Relaxed point defects in VMgO2 (R-3m)

Each is one defect in a periodic cell, named by the atoms that it adds and removes. Nearby atoms may have rearranged, and its site needn't be the most stable one. Unless it was free, the lattice is the bulk crystal's, which may come from another functional.

One Mg vacancy (Mg27O56V28, net moment 0.6 μB), relaxed in r2SCAN:
111
Lattice="-7.3803 6.0333 5.0215 -2.9521 -3.415 10.0022 17.7127 -5.1605 -0.0135" pbc="T T T"
O 13.251 -4.292 1.302
O 16.205 -4.283 1.304
O 5.916 -1.71 1.303
O 8.882 -1.709 1.306
Mg 8.859 -3.445 2.492
Mg 11.808 -3.434 2.494
Mg 14.757 -3.423 2.496
Mg 4.426 -0.859 2.507
Mg 7.378 -0.852 2.491
Mg 1.477 -0.848 2.494
Mg -0.015 1.735 2.52
O 14.733 -5.159 3.681
O 4.462 -2.63 3.725
O 7.41 -2.585 3.683
O 10.364 -2.576 3.686
O 13.312 -2.586 3.685
O -0.014 0.002 3.698
O 2.916 0.012 3.681
O 5.869 -0.004 3.693
O 8.825 0.001 3.694
O -1.449 2.581 3.703
V 10.272 -4.295 4.99
V 13.225 -4.288 4.995
V 0.094 -1.755 5.039
V 2.967 -1.709 5.022
V 5.966 -1.716 5.006
V 8.924 -1.708 4.999
V 11.882 -1.712 5.001
V -1.529 0.862 5.013
V 1.419 0.917 4.995
V 4.353 0.877 5.008
V 7.311 0.873 5.01
V 10.269 0.882 5.003
V -2.897 3.409 5.028
V 0.051 3.463 5.009
O 3.047 -3.496 6.158
O 1.511 -0.734 6.207
O 13.329 -5.99 6.314
O 5.87 -3.431 6.299
O 8.817 -3.424 6.303
O 11.781 -3.423 6.317
O -1.425 -0.854 6.316
O 4.447 -0.844 6.303
O 7.41 -0.836 6.315
O 10.367 -0.831 6.316
O -2.979 1.717 6.344
O -0.029 1.745 6.32
O 2.923 1.75 6.324
O -4.394 4.314 6.341
Mg 8.852 -5.143 7.486
Mg 11.811 -5.14 7.504
Mg -1.382 -2.561 7.515
Mg 4.333 -2.561 7.489
Mg 7.366 -2.561 7.498
Mg 10.329 -2.563 7.502
Mg 0.068 -0.073 7.493
Mg 2.92 -0.055 7.51
Mg -2.937 -0.002 7.489
Mg 5.893 0.013 7.51
Mg 8.857 0.017 7.518
Mg -4.425 2.587 7.529
Mg -1.462 2.591 7.503
O 11.847 -6.859 8.687
O 4.376 -4.269 8.687
O 7.335 -4.293 8.676
O 10.296 -4.282 8.689
O -2.919 -1.692 8.704
O 5.938 -1.707 8.685
O 8.884 -1.71 8.686
O -4.434 0.872 8.718
O -1.491 0.861 8.684
O 1.444 0.864 8.704
O 4.403 0.876 8.706
O -5.871 3.451 8.7
O 3.071 -1.652 8.781
O -0.096 -1.627 8.845
V 7.438 -5.995 9.994
V 10.391 -5.988 10
V -0.016 -3.414 9.981
V 2.857 -3.369 9.965
V 5.834 -3.404 10
V 8.765 -3.413 9.995
V 1.548 -0.865 9.986
V -4.365 -0.827 10.015
V -1.489 -0.756 10.015
V 4.518 -0.837 10.016
V 7.449 -0.845 10.011
V -2.941 1.667 10.01
V -0.065 1.737 10.01
V -5.977 1.775 10.038
O -7.501 2.563 11.244
O 8.88 -5.125 11.305
O -1.511 -2.493 11.279
O 1.442 -2.541 11.325
O 4.399 -2.54 11.326
O 7.345 -2.543 11.326
O -5.874 0.046 11.321
O -2.938 0.049 11.341
O 0.004 0.039 11.306
O 2.986 0.032 11.323
Mg 7.391 -4.263 12.501
Mg -0.004 -1.677 12.496
Mg 2.954 -1.687 12.51
Mg 5.917 -1.689 12.513
Mg -1.493 0.912 12.536
Mg -7.349 0.966 12.514
Mg -4.498 0.984 12.531
O -1.451 -0.806 13.681
O 1.502 -0.827 13.694
O -8.877 1.754 13.722
O -5.941 1.644 13.818
